Relaxed structures: amorphous Fe69Ni21Nb10

A learned potential made each cell by melting and quenching, and DFT then relaxed it at 0 K.

A cell of the glass, with its volume free (69 Fe, 10 Nb and 21 Ni atoms), relaxed in r2SCAN:
100
Lattice="10.7481 0 0 0 10.7481 0 0 0 10.7481" pbc="T T T"
Fe 1.923 8.707 0.028
Fe 4.78 1.636 0.083
Fe 2.714 6.165 0.058
Ni 0.552 4.901 0.28
Fe 7.144 1.885 0.664
Ni 8.165 10.213 0.698
Fe 7.164 5.434 0.799
Fe 4.054 8.138 0.95
Fe 0.338 7.2 1.046
Nb 2.777 3.209 1.195
Ni 4.592 5.454 1.189
Fe 8.531 7.888 1.2
Fe 9.363 1.509 1.333
Fe 0.106 9.742 1.333
Fe 5.713 10.64 1.467
Ni 5.614 3.394 1.614
Nb 2.953 10.725 1.574
Ni 0.86 1.297 1.742
Fe 9.44 5.548 1.846
Ni 6.057 7.377 1.874
Fe 0.009 3.55 2.174
Fe 1.859 5.403 2.298
Fe 8.113 3.548 2.473
Nb 2.006 8.077 2.693
Fe 4.59 1.5 2.833
Fe 7.315 1.244 3.026
Ni 9.305 10.473 2.962
Ni 6.014 5.283 3.064
Fe 4.532 9.188 3.138
Fe 4.039 6.56 3.18
Fe 9.901 8.257 3.163
Nb 7.113 9.289 3.245
Fe 7.911 6.525 3.292
Fe 2.205 1.968 3.515
Ni 3.597 4.093 3.469
Ni 0.068 6.125 3.655
Fe 1.137 10.376 3.694
Nb 10.025 1.843 4.006
Nb 5.835 3.245 4.2
Fe 1.117 3.928 4.444
Fe 9.191 4.645 4.429
Fe 5.892 7.328 4.585
Fe 2.285 5.991 4.768
Nb 3.614 0.113 4.869
Fe 0.804 7.954 4.966
Fe 3.491 8.139 5.046
Fe 8.039 10.746 5.139
Ni 5.911 0.977 5.222
Fe 8.006 2.669 5.404
Nb 8.716 7.574 5.428
Fe 10.232 9.996 5.397
Ni 6.648 5.324 5.469
Fe 3.512 2.594 5.557
Fe 1.157 1.492 5.81
Fe 4.19 4.986 5.887
Fe 6.074 9.332 5.948
Fe 1.764 9.741 6.142
Ni 0.052 5.868 6.164
Fe 10.325 3.44 6.266
Fe 9.461 1.176 6.661
Fe 5.992 2.941 6.761
Fe 8.402 4.953 6.807
Fe 1.807 4.353 6.928
Fe 4.826 7.148 6.933
Fe 2.28 7.184 6.923
Ni 0.045 8.27 7.149
Ni 3.857 9.414 7.208
Fe 7.197 0.799 7.379
Fe 7.097 7.116 7.358
Fe 8.443 9.434 7.45
Fe 2.502 0.708 7.705
Fe 4.89 0.824 7.702
Fe 0.117 10.583 7.816
Ni 3.856 3.141 7.9
Fe 5.806 4.953 7.923
Ni 8.547 2.962 8.001
Fe 9.378 6.774 8.037
Fe 0.596 2.224 8.194
Fe 5.949 9.056 8.348
Fe 3.458 5.621 8.363
Fe 1.825 9.123 8.503
Fe 10.355 4.495 8.611
Fe 1.053 6.634 9.02
Ni 7.733 5.134 9.149
Fe 6.507 2.733 9.175
Fe 3.705 7.88 9.158
Fe 1.988 4.072 9.401
Nb 9.042 0.947 9.487
Fe 7.735 7.725 9.601
Ni 6.487 0.235 9.711
Ni 2.788 1.866 9.73
Fe 5.52 6.536 9.846
Nb 10.11 8.825 9.756
Fe 3.901 10.233 9.753
Fe 4.537 4.067 10.026
Fe 1.129 0.271 10.093
Fe 9.474 6.189 10.316
Ni 0.358 2.559 10.542
Fe 8.906 3.626 10.706
Fe 6.1 8.849 10.745

A cell of the glass, with its volume free (69 Fe, 10 Nb and 21 Ni atoms), relaxed in r2SCAN:
100
Lattice="10.7301 0 0 0 10.7301 0 0 0 10.7301" pbc="T T T"
Ni 8.01 5.234 0.191
Fe 3.185 5.781 0.162
Fe 4.865 7.769 0.212
Ni 5.65 5.459 0.283
Fe 1.003 7.092 0.493
Fe 4.17 3.399 0.824
Fe 10.38 0.384 0.872
Fe 2.818 1.049 1.141
Ni 6.824 3.044 1.133
Fe 6.356 9.44 1.169
Ni 0.987 2.534 1.35
Fe 5.242 1.158 1.426
Fe 7.623 7.327 1.378
Fe 1.615 9.477 1.424
Nb 9.283 3.255 1.455
Fe 9.79 8.63 1.65
Fe 7.865 0.58 1.706
Ni 9.747 5.822 1.895
Fe 3.09 7.43 1.944
Nb 1.607 4.937 2.015
Fe 4.099 9.639 2.105
Ni 4.147 5.16 2.41
Ni 5.55 7.152 2.423
Nb 7.041 5.057 2.699
Fe 2.945 2.806 2.921
Fe 0.823 7.512 2.915
Ni 9.843 1.256 3.016
Fe 1.424 0.6 3.169
Fe 5.405 2.953 3.191
Ni 7.633 2.399 3.361
Fe 7.513 8.679 3.441
Fe 6.133 10.629 3.38
Fe 0.342 3.093 3.649
Fe 10.427 9.623 3.636
Fe 9.261 7.153 3.789
Ni 2.428 9.086 3.905
Nb 3.87 0.651 4.081
Ni 8.951 4.524 4.234
Fe 4.852 8.376 4.171
Fe 8.288 0.131 4.298
Fe 0.365 5.598 4.25
Fe 2.768 6.754 4.417
Fe 4.963 5.594 4.508
Fe 2.392 4.432 4.672
Fe 7.205 6.53 5.096
Fe 1.931 2.098 5.194
Fe 4.243 3.159 5.218
Fe 6.654 3.91 5.327
Fe 6.171 1.378 5.387
Fe 8.708 2.342 5.38
Fe 0.653 8.075 5.411
Fe 9.02 8.81 5.636
Nb 10.59 0.58 5.666
Fe 6.669 9.395 5.778
Ni 2.058 10.352 5.838
Fe 0.16 3.634 5.956
Ni 4.386 9.721 6.056
Nb 9.658 6.306 6.333
Ni 5.203 7.326 6.332
Ni 1.468 5.782 6.45
Ni 8.312 0.242 6.687
Fe 3.658 1.287 6.651
Fe 3.98 5.31 6.733
Fe 8.574 4.242 6.853
Nb 2.811 7.886 7
Fe 2.519 3.496 7.305
Ni 7.357 7.625 7.295
Fe 5.078 3.06 7.365
Fe 5.586 0.355 7.617
Fe 9.808 2.191 7.658
Fe 1.363 1.431 7.768
Nb 7.273 2.192 7.819
Fe 0.811 9.477 7.779
Nb 6.534 5.262 7.965
Fe 0.185 4.356 8.197
Fe 3.09 10.239 8.161
Fe 9.316 8.446 8.314
Fe 5.169 8.852 8.437
Fe 7.436 9.867 8.477
Fe 0.473 7.09 8.557
Fe 2.263 5.679 8.718
Fe 8.93 5.943 8.699
Fe 9.874 0.141 8.815
Fe 4.539 6.648 8.832
Fe 4.181 4.341 9.183
Nb 3.952 1.743 9.36
Fe 8.698 3.684 9.388
Fe 7.053 7.563 9.708
Fe 2.565 8.267 9.672
Ni 6.163 3.252 9.75
Fe 1.547 0.266 9.923
Ni 10.657 2.295 9.927
Fe 1.992 3.4 9.995
Fe 6.232 0.385 10.108
Fe 8.387 1.434 10.219
Ni 0.151 9.064 10.157
Fe 10.729 4.961 10.489
Ni 9.435 7.175 10.538
Fe 4.004 10.067 10.487
Fe 8.474 9.592 10.601

A cell of the glass, with its volume free (69 Fe, 10 Nb and 21 Ni atoms), relaxed in r2SCAN:
100
Lattice="10.7261 0 0 0 10.7261 0 0 0 10.7261" pbc="T T T"
Nb 3.545 2.492 0.069
Ni 0.818 6.113 0.058
Fe 10.443 8.702 0.078
Fe 0.858 1.989 0.413
Fe 1.969 10.427 0.482
Nb 9.864 4.276 0.576
Ni 7.931 7.861 0.576
Fe 7.437 5.315 0.844
Fe 9.275 1.68 0.876
Fe 5.687 6.963 0.86
Fe 8.558 10.077 0.879
Ni 4.558 4.896 1.313
Fe 3.805 8.71 1.34
Fe 5.763 2.988 1.413
Fe 2.892 6.533 1.403
Fe 7.009 0.941 1.503
Fe 2.101 4.023 1.508
Ni 9.782 6.8 1.6
Nb 4.595 0.447 1.94
Fe 1.112 8.191 1.893
Ni 6.319 9.077 1.892
Fe 0.089 0.004 1.966
Fe 7.95 3.153 2.213
Ni 2.234 1.614 2.292
Fe 0.885 5.506 2.72
Fe 9.33 8.896 2.74
Fe 10.551 2.883 2.794
Fe 7.552 7.15 2.896
Fe 8.968 5.125 2.986
Fe 2.448 10.029 3.019
Fe 4.066 2.951 3.059
Fe 4.952 7.042 3.082
Fe 8.855 1.085 3.28
Fe 3.379 5.2 3.485
Nb 6.153 4.799 3.638
Ni 4.669 9.264 3.645
Fe 2.537 7.545 3.694
Fe 6.25 1.856 3.796
Fe 7.251 10.019 3.828
Ni 0.904 0.913 4.052
Fe 10.489 6.986 4.129
Fe 1.888 3.279 4.207
Ni 0.671 9.182 4.244
Ni 3.522 0.929 4.515
Fe 8.367 3.242 4.498
Fe 10.422 4.479 4.74
Ni 8.669 8.083 4.968
Fe 9.581 10.44 5.022
Fe 6.335 7.754 5.086
Fe 1.774 5.691 5.176
Fe 8.172 5.695 5.256
Ni 3.19 9.224 5.442
Fe 10.35 2.072 5.501
Fe 5.524 10.312 5.533
Fe 4.018 6.898 5.579
Fe 7.703 1.218 5.739
Fe 5.246 1.879 6.024
Nb 4.056 4.223 5.954
Ni 6.726 3.689 6.119
Fe 1.379 7.831 6.097
Fe 2.575 2.134 6.414
Fe 7.69 9.603 6.435
Nb 1.273 10.681 6.392
Fe 10.268 6.174 6.506
Ni 1.03 4.003 6.624
Fe 6.179 5.849 6.764
Fe 10.081 8.89 6.777
Fe 9.157 3.568 6.884
Ni 3.795 0.058 7.137
Fe 8.155 7.181 7.318
Fe 9.263 0.658 7.512
Nb 5.607 8.464 7.556
Ni 1.91 6.009 7.658
Fe 2.953 8.419 7.848
Fe 6.316 0.201 7.963
Fe 0.457 2.206 7.954
Fe 4.2 6.074 7.99
Fe 7.147 2.424 8.053
Fe 2.876 3.783 8.247
Fe 4.558 2.089 8.275
Fe 0.236 7.47 8.549
Fe 8.008 4.824 8.64
Fe 10.511 4.953 8.563
Fe 1.058 9.719 8.705
Fe 2.223 1.181 8.924
Nb 8.577 9.123 8.973
Ni 9.419 2.664 9.284
Nb 5.508 4.434 9.439
Fe 6.729 6.896 9.352
Nb 3.992 10.225 9.623
Ni 7.932 0.769 9.749
Fe 4.343 7.557 9.814
Fe 10.373 0.353 9.932
Ni 1.284 3.796 9.883
Fe 9.193 6.517 9.896
Ni 3.06 5.365 10.064
Fe 5.735 1.367 10.211
Fe 2.107 8.064 10.224
Ni 6.331 9.436 10.219
Fe 7.478 3.081 10.528

A cell of the glass, with its volume free (69 Fe, 10 Nb and 21 Ni atoms), relaxed in r2SCAN:
100
Lattice="10.7369 0 0 0 10.7369 0 0 0 10.7369" pbc="T T T"
Ni 2.123 6.719 0.088
Fe 1.742 0.507 0.492
Fe 9.977 1.295 0.502
Nb 0.808 8.758 0.644
Fe 7.322 9.008 0.61
Fe 3.188 2.853 0.679
Fe 7.806 2.899 0.682
Fe 3.383 9.162 0.929
Ni 5.538 2.097 0.999
Fe 10.023 3.786 1.002
Fe 1.593 4.662 1.288
Ni 3.83 5.194 1.374
Fe 5.486 10.259 1.366
Fe 7.785 0.542 1.547
Nb 5.177 7.487 1.53
Nb 10.461 6.306 1.748
Fe 6.208 4.891 1.864
Fe 7.762 6.813 1.853
Fe 1.026 2.404 2.121
Ni 9.23 8.676 2.096
Nb 3.454 0.951 2.408
Fe 2.504 7.152 2.414
Fe 8.495 4.653 2.649
Ni 9.406 2.268 2.743
Nb 10.618 10.695 2.658
Fe 7.118 2.697 2.904
Fe 2.268 9.538 2.964
Fe 4.828 3.276 3.083
Fe 7.099 9.202 3.084
Ni 5.744 0.827 3.301
Fe 2.61 3.836 3.395
Ni 10.73 4.227 3.42
Fe 0.427 8.086 3.512
Fe 4.612 8.95 3.63
Fe 4.157 5.855 3.701
Ni 6.321 7.016 3.797
Fe 8.075 0.619 3.954
Fe 1.776 1.26 4.129
Fe 6.582 4.788 4.291
Fe 1.302 5.949 4.285
Nb 9.065 6.696 4.317
Fe 9.375 9.353 4.669
Fe 10.303 1.196 4.99
Fe 2.763 7.785 5.003
Fe 1.037 9.847 4.973
Fe 6.356 2.435 5.106
Nb 8.836 3.382 5.132
Fe 3.368 10.378 5.145
Fe 3.87 1.943 5.158
Fe 5.857 0.121 5.475
Fe 4.403 4.186 5.502
Fe 6.907 8.585 5.509
Nb 1.312 3.325 5.568
Fe 5.174 6.48 5.875
Fe 10.483 5.272 6.14
Fe 8.334 0.17 6.179
Fe 0.367 7.68 6.162
Ni 7.726 6.327 6.286
Ni 4.665 8.84 6.275
Ni 2.544 5.558 6.428
Fe 1.776 0.963 6.723
Fe 6.672 4.264 6.689
Ni 8.822 8.508 6.894
Ni 10.553 10.212 6.863
Ni 2.063 9.219 7.115
Fe 10.265 1.962 7.302
Fe 5.405 2.298 7.275
Fe 7.795 2.061 7.404
Ni 3.141 3.204 7.371
Fe 3.533 7.365 7.64
Fe 6.585 10.039 7.616
Nb 4.079 0.184 7.758
Fe 8.975 4.297 7.786
Ni 5.939 7.576 7.942
Fe 4.71 4.943 7.991
Fe 0.813 4.058 8.07
Fe 9.522 6.563 8.161
Fe 1.348 6.749 8.419
Fe 8.939 0.065 8.502
Ni 7.101 5.664 8.546
Fe 10.599 8.676 8.718
Fe 7.861 8.628 9.037
Fe 0.633 0.255 9.106
Fe 2.471 1.754 9.056
Fe 6.871 3.406 9.119
Ni 4.625 2.677 9.445
Fe 2.637 9.148 9.396
Fe 9.332 2.684 9.464
Fe 2.797 4.605 9.616
Fe 5.261 9.109 9.742
Nb 6.762 0.728 9.798
Fe 4.207 6.852 9.838
Fe 0.073 5.31 9.978
Fe 0.93 2.859 10.314
Ni 5.432 4.808 10.349
Fe 4.056 0.516 10.446
Ni 6.673 6.982 10.358
Fe 9.244 7.418 10.532
Fe 8.298 5.148 10.591
Ni 9.402 9.904 10.659
